Relaxed structures from a DFT study of Zr(OiPr)4 adsorbed on hydroxylated α-Al2O3(0001), with 15.3 bridging OH per nm²

They can include metastable forms and reference structures, such as a clean host or a free molecule. Learned potentials proposed many of the starting structures, and made any amorphous part.

The free adsorbate (C12H28O4Zr), relaxed in r2SCAN+rVV10:
45
C12H28O4Zr
Zr 0.466 0.206 -0.358
C -1.683 3.681 -0.788
C -1.327 2.605 -1.801
C -2.556 1.872 -2.313
O -0.438 1.687 -1.218
H -2.198 3.233 0.065
H -2.337 4.434 -1.232
H -0.781 4.175 -0.425
H -0.813 3.075 -2.652
H -3.243 2.558 -2.811
H -2.267 1.094 -3.021
H -3.081 1.4 -1.478
C 3.768 -1.648 -1.521
C 3.658 -0.162 -1.219
C 4.567 0.257 -0.075
O 2.327 0.162 -0.907
H 3.09 -1.923 -2.33
H 4.785 -1.914 -1.812
H 3.499 -2.227 -0.634
H 3.938 0.404 -2.119
H 5.613 0.051 -0.312
H 4.461 1.324 0.125
H 4.302 -0.292 0.832
C -0.808 -3.569 0.167
C -1.165 -2.624 -0.969
C -2.646 -2.279 -0.982
O -0.407 -1.446 -0.857
H -1.054 -3.106 1.126
H -1.361 -4.507 0.083
H 0.259 -3.793 0.155
H -0.903 -3.1 -1.924
H -2.925 -1.809 -0.035
H -2.867 -1.582 -1.791
H -3.255 -3.175 -1.117
C -0.686 -0.597 3.475
C -0.039 0.651 2.897
C -0.962 1.857 2.966
O 0.333 0.413 1.563
H -0.009 -1.449 3.397
H -1.6 -0.83 2.924
H -0.943 -0.451 4.526
H 0.877 0.872 3.465
H -1.884 1.649 2.417
H -1.221 2.093 4
H -0.485 2.729 2.517

A slab (Al49C12H49O88Zr), relaxed in r2SCAN+rVV10 with the first 35 atoms held:
199
Lattice="12.5758 0 0 -6.2879 10.891 0 0 0 31" pbc="T T F"
Al 0.001 0 5
Al 8.085 1.556 5
Al 3.594 3.112 5
Al -0.897 4.668 5
Al 7.187 6.224 5
Al 2.696 7.78 5
Al -1.796 9.335 5
O 11.002 0.59 5.137
O 1.299 1.069 5.137
O 3.871 1.453 5.137
O 6.511 2.146 5.137
O 9.383 2.625 5.137
O -0.621 3.009 5.137
O 2.019 3.702 5.137
O 4.892 4.181 5.137
O 7.464 4.565 5.137
O -2.472 5.258 5.137
O 0.401 5.737 5.137
O 2.972 6.121 5.137
O 5.612 6.814 5.137
O -4.091 7.293 5.137
O -1.519 7.677 5.137
O 1.121 8.369 5.137
O 3.994 8.848 5.137
O 6.565 9.233 5.137
O -3.37 9.925 5.137
O -0.498 10.404 5.137
O 2.074 10.789 5.137
Al 5.391 1.038 6.002
Al 0.899 2.594 6.002
Al 8.984 4.149 6.002
Al 4.492 5.705 6.002
Al 0.001 7.261 6.002
Al -4.49 8.817 6.002
Al 3.594 10.373 6.002
Al 2.697 0.519 6.28
Al 10.779 2.075 6.282
Al 6.289 3.63 6.282
Al 1.799 5.187 6.28
Al -2.694 6.743 6.28
Al 5.39 8.299 6.279
Al 0.899 9.855 6.282
O 4.278 0.064 7.28
O 6.79 0.557 7.282
O 9.598 0.935 7.28
O -0.216 1.623 7.28
O 2.298 2.114 7.277
O 5.109 2.488 7.278
O 7.87 3.177 7.282
O 10.381 3.676 7.284
O 0.617 4.047 7.281
O 3.378 4.731 7.28
O 5.89 5.226 7.276
O 8.702 5.6 7.282
O -1.114 6.286 7.28
O 1.397 6.779 7.279
O 4.206 7.156 7.277
O 6.966 7.846 7.275
O -3.092 8.338 7.276
O -0.285 8.71 7.281
O 2.48 9.402 7.278
O 4.992 9.896 7.277
O -4.776 10.269 7.277
Al -0.001 0.001 8.149
Al -0.893 4.668 8.147
Al 7.183 6.223 8.144
Al 2.695 7.779 8.147
Al 8.087 1.556 8.157
Al 3.598 3.107 8.151
Al -1.797 9.333 8.157
Al 5.392 1.031 8.615
Al 0.898 2.594 8.612
Al 8.982 4.151 8.616
Al 4.486 5.702 8.611
Al 0.001 7.264 8.613
Al -4.495 8.824 8.603
Al 3.59 10.375 8.613
O 8.28 7.186 9.44
O 8.365 0.123 9.47
O 11.184 0.478 9.471
O 1.117 0.963 9.464
O 3.875 1.674 9.463
O 6.697 2.033 9.469
O 9.2 2.525 9.472
O -0.633 3.23 9.45
O 2.209 3.587 9.464
O 4.709 4.075 9.466
O 7.461 4.787 9.462
O -2.283 5.163 9.494
O 0.202 5.637 9.484
O 2.971 6.341 9.463
O 5.791 6.697 9.466
O -1.526 7.873 9.466
O 1.315 8.261 9.456
O 3.813 8.742 9.461
O 6.565 9.457 9.461
O -3.182 9.811 9.46
O -0.685 10.287 9.471
Al 2.705 0.511 10.381
Al 10.778 2.072 10.404
Al 6.291 3.626 10.389
Al 1.806 5.179 10.399
Al -2.739 6.754 10.358
Al 5.39 8.295 10.38
Al 0.903 9.853 10.403
Al 12.558 0.019 10.717
Al 8.066 1.576 10.732
Al 3.576 3.133 10.723
Al -0.911 4.661 10.712
Al 7.162 6.235 10.715
Al 2.681 7.799 10.71
Al -1.804 9.342 10.739
O 0.638 4.194 11.525
O -2.949 8.208 11.541
O -0.261 8.904 11.545
O 6.929 0.454 11.597
O 9.605 1.109 11.588
O -0.41 1.542 11.616
O 2.462 1.99 11.613
H 0.331 2.171 11.615
O 5.115 2.66 11.572
O 7.668 3.103 11.631
O -2.039 3.563 11.611
O 3.174 4.654 11.631
O 6.048 5.112 11.619
O 8.712 5.793 11.567
O 1.527 6.679 11.57
H -0.46 6.766 11.62
O 4.215 7.32 11.568
O 6.77 7.771 11.609
H 7.516 8.395 11.59
O 2.288 9.32 11.622
O 5.145 9.778 11.61
O -4.768 10.431 11.575
O -2.223 10.867 11.631
H 4.835 0.571 11.659
H 8.42 3.719 11.652
H 3.924 5.273 11.66
H 3.037 9.94 11.654
O -1.231 6.181 11.792
H 2.896 1.693 12.417
H 6.468 4.821 12.433
H -0.04 8.653 12.448
H 5.547 9.49 12.432
H 7.229 0.143 12.453
H 9.739 1.431 12.48
H 5.276 2.933 12.475
H -1.655 3.397 12.483
H 0.699 4.276 12.481
H 8.82 6.131 12.47
H 1.793 6.429 12.456
H 4.372 7.583 12.474
H -2.848 7.931 12.461
H -4.614 10.735 12.47
H 1.149 2.309 13.757
H 7.807 8.088 13.792
H 1.879 8.642 13.845
H 11.347 1.609 13.972
O -0.671 4.26 14.041
O -3.096 6.945 13.957
O 0.185 7.537 14.02
H -2.81 9.588 14.089
Zr -1.236 6.188 14.156
H 2.546 6.332 14.458
C -4.019 7.852 14.558
C 1.325 8.12 14.637
C 1.092 2.783 14.74
H 1.797 3.618 14.76
C 11.249 2.124 14.933
H 10.23 2.502 15.046
C -0.325 3.268 14.998
C -3.295 9.129 14.955
C 2.207 7.031 15.229
H 0.234 9.888 15.213
H 7.393 6.254 15.419
H -3.995 9.854 15.38
H 1.395 2.058 15.499
H 11.436 1.4 15.73
C 7.857 7.192 15.73
H 3.094 7.462 15.701
H -2.531 8.911 15.708
C 0.868 9.129 15.677
H -0.368 3.729 15.993
H 1.654 6.465 15.983
O -1.317 6.104 16.096
H 7.076 7.847 16.125
H 1.723 9.628 16.139
H -4.008 6.982 16.531
H 0.288 8.63 16.456
H 9.204 4.873 17.18
C -1.566 6.028 17.474
H -1.943 3.903 17.561
C -2.464 4.837 17.783
H -2.091 6.949 17.775
H 0.296 5.055 17.951
H 0.368 6.822 18.034
C -0.255 5.952 18.242
H -2.748 4.831 18.838
H -0.44 5.91 19.318

A slab (Al49C12H49O88Zr), relaxed in r2SCAN+rVV10 with the first 35 atoms held:
199
Lattice="12.5758 0 0 -6.2879 10.891 0 0 0 31" pbc="T T F"
Al 0.001 0 5
Al 8.085 1.556 5
Al 3.594 3.112 5
Al -0.897 4.668 5
Al 7.187 6.224 5
Al 2.696 7.78 5
Al -1.796 9.335 5
O 11.002 0.59 5.137
O 1.299 1.069 5.137
O 3.871 1.453 5.137
O 6.511 2.146 5.137
O 9.383 2.625 5.137
O -0.621 3.009 5.137
O 2.019 3.702 5.137
O 4.892 4.181 5.137
O 7.464 4.565 5.137
O -2.472 5.258 5.137
O 0.401 5.737 5.137
O 2.972 6.121 5.137
O 5.612 6.814 5.137
O -4.091 7.293 5.137
O -1.519 7.677 5.137
O 1.121 8.369 5.137
O 3.994 8.848 5.137
O 6.565 9.233 5.137
O -3.37 9.925 5.137
O -0.498 10.404 5.137
O 2.074 10.789 5.137
Al 5.391 1.038 6.002
Al 0.899 2.594 6.002
Al 8.984 4.149 6.002
Al 4.492 5.705 6.002
Al 0.001 7.261 6.002
Al -4.49 8.817 6.002
Al 3.594 10.373 6.002
Al 2.697 0.519 6.28
Al 10.78 2.075 6.28
Al 6.288 3.631 6.279
Al 1.797 5.188 6.282
Al -2.693 6.743 6.28
Al 5.39 8.298 6.282
Al 0.899 9.853 6.281
O 4.276 0.064 7.28
O 6.788 0.558 7.274
O 9.602 0.933 7.282
O -0.216 1.619 7.282
O 2.295 2.112 7.279
O 5.104 2.488 7.277
O 7.865 3.178 7.275
O 10.382 3.671 7.277
O 0.612 4.042 7.282
O 3.378 4.734 7.278
O 5.891 5.228 7.276
O 8.698 5.601 7.277
O -1.114 6.288 7.279
O 1.4 6.781 7.28
O 4.209 7.159 7.28
O 6.971 7.847 7.279
O -3.091 8.339 7.277
O -0.281 8.711 7.278
O 2.482 9.401 7.281
O 4.992 9.901 7.284
O -4.772 10.271 7.282
Al 0.007 0.001 8.149
Al 8.081 1.555 8.143
Al 3.592 3.11 8.147
Al 7.186 6.224 8.147
Al -0.9 4.668 8.158
Al 2.697 7.779 8.155
Al -1.792 9.331 8.151
Al 5.383 1.035 8.611
Al 0.896 2.599 8.614
Al 8.979 4.156 8.603
Al 4.489 5.707 8.611
Al 0.002 7.256 8.614
Al -4.49 8.818 8.611
Al 3.594 10.376 8.616
O 9.18 2.518 9.441
O 6.553 9.454 9.449
O 8.359 0.119 9.457
O 11.197 0.492 9.501
O 1.102 0.975 9.489
O 3.868 1.673 9.467
O 6.689 2.03 9.465
O -0.635 3.205 9.47
O 2.214 3.592 9.455
O 4.712 4.074 9.459
O 7.464 4.789 9.461
O -2.286 5.143 9.462
O 0.211 5.621 9.465
O 2.976 6.349 9.466
O 5.796 6.7 9.465
O 8.304 7.187 9.462
O -1.515 7.898 9.463
O 1.31 8.258 9.466
O 3.813 8.752 9.474
O -3.181 9.81 9.466
O -0.681 10.297 9.464
Al 2.704 0.509 10.406
Al 10.735 2.085 10.364
Al 6.29 3.626 10.379
Al 1.802 5.19 10.398
Al -2.685 6.736 10.38
Al 5.392 8.294 10.394
Al 0.901 9.851 10.385
Al 8.065 1.566 10.712
Al 3.579 3.132 10.71
Al -0.908 4.675 10.741
Al 7.168 6.242 10.713
Al 2.679 7.804 10.732
Al -1.814 9.356 10.723
Al 6.281 10.883 10.716
O 0.641 4.254 11.526
O -4.747 10.413 11.525
O 6.945 0.443 11.609
O 9.618 1.114 11.55
O 2.432 2.012 11.593
H 0.461 2.092 11.593
O 5.114 2.655 11.57
O 7.671 3.102 11.607
O 10.529 3.537 11.556
H 8.416 3.727 11.594
O 3.19 4.656 11.615
O 6.044 5.11 11.607
H 3.94 5.273 11.642
O 8.706 5.769 11.577
O -1.323 6.203 11.629
O 1.539 6.685 11.59
H -0.551 6.796 11.647
O 4.22 7.331 11.578
O 6.77 7.765 11.606
O -2.923 8.214 11.622
H 7.512 8.394 11.618
O -0.272 8.884 11.57
O 2.278 9.33 11.63
O 5.166 9.786 11.639
O -2.209 10.88 11.63
H 4.831 0.604 11.655
H 3.024 9.954 11.654
O -0.312 1.522 11.801
H 7.351 0.15 12.428
H 0.862 3.908 12.399
H 6.445 4.83 12.433
H -2.47 7.902 12.411
H 9.758 1.4 12.47
H 2.747 1.756 12.463
H 5.258 2.939 12.473
H 10.537 3.309 12.492
H 8.848 6.096 12.466
H 1.819 6.374 12.452
H 4.377 7.623 12.476
H -0.107 9.152 12.473
H 5.592 9.54 12.469
H -4.731 10.545 12.483
H 7.661 1.896 13.724
H -4.336 8.378 13.748
H 2.351 4.653 13.803
H 8.69 4.153 13.905
O 10.374 2.07 13.981
O 1.018 3.143 14.006
H 0.046 5.587 14.027
O -5.683 10.687 14.087
Zr -0.227 1.628 14.151
H -3.036 10.518 14.304
H 6.686 8.074 14.52
H 8.353 0.517 14.624
C 1.67 4.272 14.576
C 8.112 1.583 14.668
C -4.893 8.489 14.68
C 9.369 2.395 14.937
C 9.091 3.89 14.887
C 0.636 5.336 14.912
H -2.567 4.46 15.052
C -4.968 9.952 15.076
H 1.12 6.245 15.277
C -3.584 10.559 15.252
H 7.383 1.734 15.468
H 3.25 3.117 15.481
H -4.396 7.91 15.463
H 2.624 0.712 15.565
H 8.362 4.176 15.649
H -0.041 4.971 15.689
C 2.493 3.847 15.777
H 9.755 2.132 15.93
H -5.521 10.039 16.021
H -3.011 10.02 16.009
O -0.354 1.62 16.09
H 3 4.707 16.22
H 1.851 3.39 16.532
H -1.73 3.513 17.323
C -0.617 1.66 17.471
H 11.072 1.039 17.664
H -0.036 3.716 17.793
C -0.919 3.086 17.914
H 0.743 0.047 17.966
H 1.461 1.66 18.05
C 0.556 1.082 18.25
H -1.21 3.105 18.966
H 0.356 1.115 19.323

A slab (Al49C12H49O88Zr), relaxed in r2SCAN+rVV10 with the first 35 atoms held:
199
Lattice="12.5758 0 0 -6.2879 10.891 0 0 0 31" pbc="T T F"
Al 0.001 0 5
Al 8.085 1.556 5
Al 3.594 3.112 5
Al -0.897 4.668 5
Al 7.187 6.224 5
Al 2.696 7.78 5
Al -1.796 9.335 5
O 11.002 0.59 5.137
O 1.299 1.069 5.137
O 3.871 1.453 5.137
O 6.511 2.146 5.137
O 9.383 2.625 5.137
O -0.621 3.009 5.137
O 2.019 3.702 5.137
O 4.892 4.181 5.137
O 7.464 4.565 5.137
O -2.472 5.258 5.137
O 0.401 5.737 5.137
O 2.972 6.121 5.137
O 5.612 6.814 5.137
O -4.091 7.293 5.137
O -1.519 7.677 5.137
O 1.121 8.369 5.137
O 3.994 8.848 5.137
O 6.565 9.233 5.137
O -3.37 9.925 5.137
O -0.498 10.404 5.137
O 2.074 10.789 5.137
Al 5.391 1.038 6.002
Al 0.899 2.594 6.002
Al 8.984 4.149 6.002
Al 4.492 5.705 6.002
Al 0.001 7.261 6.002
Al -4.49 8.817 6.002
Al 3.594 10.373 6.002
Al 2.697 0.519 6.281
Al 10.78 2.075 6.28
Al 6.288 3.631 6.279
Al 1.797 5.187 6.282
Al -2.693 6.743 6.28
Al 5.39 8.298 6.282
Al 0.899 9.853 6.281
O 4.276 0.064 7.28
O 6.788 0.558 7.275
O 9.599 0.932 7.281
O -0.216 1.62 7.281
O 2.296 2.111 7.278
O 5.104 2.489 7.278
O 7.865 3.179 7.275
O 10.383 3.67 7.279
O 0.61 4.042 7.281
O 3.381 4.735 7.275
O 5.892 5.229 7.277
O 8.7 5.601 7.278
O -1.113 6.287 7.281
O 1.4 6.78 7.282
O 4.209 7.158 7.28
O 6.971 7.846 7.279
O -3.091 8.338 7.277
O -0.282 8.71 7.279
O 2.48 9.4 7.281
O 4.991 9.9 7.284
O -4.772 10.269 7.279
Al 0.007 0.001 8.146
Al 8.08 1.555 8.144
Al 3.592 3.112 8.148
Al 7.187 6.226 8.149
Al -0.898 4.665 8.156
Al 2.698 7.779 8.154
Al -1.793 9.332 8.152
Al 5.381 1.035 8.614
Al 0.902 2.592 8.616
Al 8.978 4.156 8.603
Al 4.491 5.706 8.611
Al 0.001 7.255 8.613
Al -4.489 8.82 8.613
Al 3.593 10.375 8.615
O 9.178 2.518 9.441
O 2.214 3.607 9.438
O 8.36 0.117 9.461
O 11.19 0.499 9.49
O 1.098 0.96 9.479
O 3.867 1.673 9.466
O 6.691 2.029 9.464
O -0.624 3.206 9.483
O 4.712 4.076 9.463
O 7.465 4.791 9.462
O -2.284 5.142 9.462
O 0.213 5.619 9.471
O 2.976 6.345 9.467
O 5.797 6.702 9.468
O 8.303 7.188 9.464
O -1.515 7.894 9.465
O 1.307 8.252 9.471
O 3.807 8.745 9.468
O 6.555 9.454 9.451
O -3.18 9.81 9.467
O -0.679 10.295 9.464
Al 2.709 0.512 10.422
Al 10.726 2.082 10.366
Al 6.292 3.63 10.382
Al 1.804 5.178 10.383
Al -2.687 6.734 10.383
Al 5.389 8.298 10.395
Al 0.902 9.847 10.388
Al 12.567 0.003 10.708
Al 8.056 1.564 10.714
Al 3.586 3.126 10.714
Al -0.913 4.675 10.739
Al 7.167 6.244 10.716
Al 2.675 7.794 10.729
Al -1.81 9.35 10.721
O 2.453 2.003 11.52
O 0.637 4.184 11.55
O -4.756 10.416 11.538
O 6.947 0.437 11.62
O 9.604 1.12 11.564
H 0.336 2.201 11.598
O 5.13 2.654 11.558
O 7.673 3.104 11.608
O 10.522 3.539 11.554
H 8.428 3.719 11.592
O 3.177 4.646 11.626
O 6.044 5.113 11.611
O 8.706 5.77 11.575
O -1.319 6.197 11.635
O 1.545 6.657 11.603
O 4.218 7.324 11.578
O 6.77 7.767 11.617
O -2.931 8.213 11.618
H 7.515 8.391 11.623
O -0.27 8.872 11.572
O 2.279 9.319 11.633
O 5.133 9.794 11.584
H 3.034 9.933 11.646
O -2.21 10.855 11.635
H 4.806 0.605 11.679
H 3.928 5.263 11.655
H -0.558 6.803 11.66
O -0.343 1.519 11.795
H 7.372 0.143 12.43
H 2.177 2.034 12.442
H 6.446 4.818 12.432
H 1.903 6.362 12.443
H -2.506 7.922 12.429
H 9.737 1.443 12.47
H 5.273 2.875 12.478
H 10.57 3.3 12.489
H 0.844 4.257 12.482
H 8.855 6.096 12.463
H 4.391 7.607 12.476
H -0.117 9.164 12.47
H 5.487 9.647 12.47
H -4.61 10.486 12.482
H 7.721 1.998 13.76
H 3.103 3.533 13.793
H 8.768 4.275 13.85
H 3.62 1.107 14.028
O 10.43 2.178 13.986
O 1.364 2.504 13.978
H 6.711 8.349 13.955
O 6.353 10.347 14.053
Zr -0.278 1.396 14.157
H 4.311 8.743 14.478
C 2.59 2.937 14.56
H 8.402 0.668 14.737
C 8.173 1.737 14.72
C 6.432 9.092 14.715
C 9.178 4.044 14.836
C 3.442 1.727 14.911
C 9.439 2.55 14.941
H -2.472 4.607 14.97
H 4.41 2.037 15.313
C 5.063 8.732 15.272
H -4.1 9.381 15.328
H 7.449 1.941 15.513
H 1.655 4.646 15.489
H 8.462 4.367 15.597
H 2.934 1.122 15.669
H 5.072 7.739 15.726
C 2.32 3.824 15.761
C -5.064 9.141 15.781
H 9.838 2.322 15.937
H 4.758 9.46 16.027
O -0.373 1.507 16.093
H 3.253 4.248 16.138
H 7.6 8.18 16.291
H -5.297 9.912 16.52
H 1.852 3.249 16.562
H -0.22 3.841 17.29
C -0.306 1.687 17.484
H -1.827 3.211 17.675
H 0.747 1.566 17.788
H 10.398 0.694 17.865
C -0.76 3.09 17.867
H 5.519 10.516 17.962
C 11.439 0.626 18.19
H -0.58 3.272 18.929
H 11.474 0.766 19.272

A slab (Al49C12H49O88Zr), relaxed in r2SCAN+rVV10 with the first 35 atoms held:
199
Lattice="12.5758 0 0 -6.2879 10.891 0 0 0 31" pbc="T T F"
Al 0.001 0 5
Al 8.085 1.556 5
Al 3.594 3.112 5
Al -0.897 4.668 5
Al 7.187 6.224 5
Al 2.696 7.78 5
Al -1.796 9.335 5
O 11.002 0.59 5.137
O 1.299 1.069 5.137
O 3.871 1.453 5.137
O 6.511 2.146 5.137
O 9.383 2.625 5.137
O -0.621 3.009 5.137
O 2.019 3.702 5.137
O 4.892 4.181 5.137
O 7.464 4.565 5.137
O -2.472 5.258 5.137
O 0.401 5.737 5.137
O 2.972 6.121 5.137
O 5.612 6.814 5.137
O -4.091 7.293 5.137
O -1.519 7.677 5.137
O 1.121 8.369 5.137
O 3.994 8.848 5.137
O 6.565 9.233 5.137
O -3.37 9.925 5.137
O -0.498 10.404 5.137
O 2.074 10.789 5.137
Al 5.391 1.038 6.002
Al 0.899 2.594 6.002
Al 8.984 4.149 6.002
Al 4.492 5.705 6.002
Al 0.001 7.261 6.002
Al -4.49 8.817 6.002
Al 3.594 10.373 6.002
Al 2.696 0.519 6.281
Al 10.779 2.074 6.282
Al 6.289 3.631 6.282
Al 1.797 5.187 6.28
Al -2.694 6.742 6.282
Al 5.391 8.298 6.282
Al 0.9 9.854 6.281
O 4.275 0.064 7.28
O 6.787 0.557 7.28
O 9.596 0.933 7.28
O -0.218 1.621 7.28
O 2.297 2.113 7.277
O 5.104 2.486 7.279
O 7.87 3.177 7.28
O 10.382 3.671 7.279
O 0.613 4.045 7.278
O 3.377 4.732 7.277
O 5.892 5.226 7.278
O 8.7 5.601 7.28
O -1.115 6.289 7.281
O 1.399 6.781 7.277
O 4.209 7.155 7.277
O 6.972 7.845 7.279
O -3.092 8.343 7.285
O -0.282 8.713 7.281
O 2.478 9.4 7.279
O 4.991 9.895 7.276
O -4.771 10.269 7.285
Al 3.592 3.11 8.145
Al 7.189 6.224 8.15
Al 2.697 7.777 8.148
Al 8.085 1.554 8.156
Al -0.898 4.666 8.152
Al -1.791 9.338 8.15
Al 6.284 10.888 8.153
Al 5.39 1.039 8.612
Al 0.891 2.596 8.609
Al 8.981 4.146 8.613
Al 4.491 5.701 8.608
Al 0 7.261 8.611
Al -4.489 8.824 8.617
Al 3.587 10.374 8.614
O 8.357 0.117 9.467
O 11.183 0.475 9.473
O 1.1 0.965 9.461
O 3.864 1.652 9.47
O 6.701 2.038 9.456
O 9.199 2.519 9.47
O -0.622 3.233 9.467
O 2.204 3.591 9.455
O 4.705 4.067 9.457
O 7.463 4.787 9.465
O -2.288 5.144 9.469
O 0.214 5.632 9.465
O 2.974 6.341 9.459
O 5.796 6.696 9.466
O 8.3 7.19 9.467
O -1.525 7.896 9.459
O 1.307 8.253 9.464
O 3.81 8.74 9.461
O 6.557 9.452 9.454
O -3.17 9.827 9.495
O -0.696 10.303 9.479
Al 2.661 0.533 10.386
Al 10.781 2.072 10.393
Al 6.292 3.624 10.392
Al 1.8 5.183 10.38
Al -2.695 6.736 10.384
Al 5.392 8.294 10.379
Al 0.901 9.844 10.403
Al 12.556 0.015 10.731
Al 8.062 1.567 10.73
Al 3.576 3.127 10.709
Al -0.918 4.689 10.725
Al 7.163 6.233 10.721
Al 2.678 7.797 10.716
Al -1.796 9.331 10.718
O 5.121 2.652 11.527
O -4.75 10.45 11.527
O 6.906 0.45 11.566
H 4.902 0.579 11.625
O 9.605 1.097 11.571
O -0.423 1.54 11.632
O 2.449 2.001 11.575
O 7.664 3.092 11.635
O -2.042 3.557 11.615
O 0.623 4.217 11.575
O 3.178 4.652 11.614
O 6.034 5.11 11.607
H 3.938 5.26 11.632
O 8.707 5.768 11.566
O -1.323 6.213 11.628
O 1.561 6.661 11.611
O 4.22 7.322 11.568
O 6.772 7.765 11.613
O -2.944 8.23 11.609
H 7.536 8.367 11.593
O -0.266 8.864 11.564
O 2.283 9.318 11.616
O 5.146 9.773 11.613
H 3.024 9.946 11.631
H 0.341 2.143 11.653
H 8.423 3.699 11.655
H -0.58 6.842 11.659
O -2.134 10.852 11.798
H -1.643 3.263 12.438
H 6.399 4.798 12.439
H 1.974 6.362 12.424
H -2.585 7.928 12.447
H 7.034 0.197 12.486
H 9.751 1.342 12.484
H 2.755 1.86 12.481
H 5.222 2.718 12.477
H 0.769 4.517 12.472
H 8.881 5.998 12.478
H 4.374 7.6 12.47
H -0.147 9.178 12.475
H 5.525 9.499 12.451
H -4.485 10.368 12.456
H 3.494 3.906 13.838
H 1.478 8.143 13.834
H 7.093 8.693 13.763
H 2.421 10.465 13.824
H 0.065 0.194 14.025
O 3.899 1.926 14.014
O -3.87 9.894 14.049
O -0.275 10.132 14.026
Zr -2.155 10.869 14.191
C 3.714 3.188 14.639
H 5.832 3.62 14.621
C -5.064 9.328 14.557
H 7.944 0.849 14.809
C 1.081 8.322 14.836
C 1.946 10.686 14.783
C 6.527 10.439 14.891
H 1.63 2.821 15.038
H 0.195 7.699 14.98
C 0.729 9.793 14.979
H 5.567 10.025 15.211
C 5.003 3.594 15.334
H -4.024 7.688 15.501
C 2.527 3.121 15.585
H 1.832 8.031 15.575
H 2.678 10.514 15.577
H 0.636 0.164 15.703
H 4.909 4.584 15.786
C -4.769 8.445 15.756
H 2.342 4.093 16.048
H 0.314 9.978 15.978
H 5.254 2.873 16.116
H 6.899 7.935 16.087
O -2.064 10.781 16.129
H 2.712 2.386 16.372
H -4.387 9.044 16.585
H -2.225 8.437 17.301
C -2.211 10.59 17.511
H -0.654 9.111 17.76
H -3.282 10.672 17.753
C -1.733 9.199 17.907
H 5.889 0.747 18.014
H 4.443 1.771 18.018
C 4.827 0.782 18.271
H -1.954 9.002 18.958
H 4.726 0.638 19.349
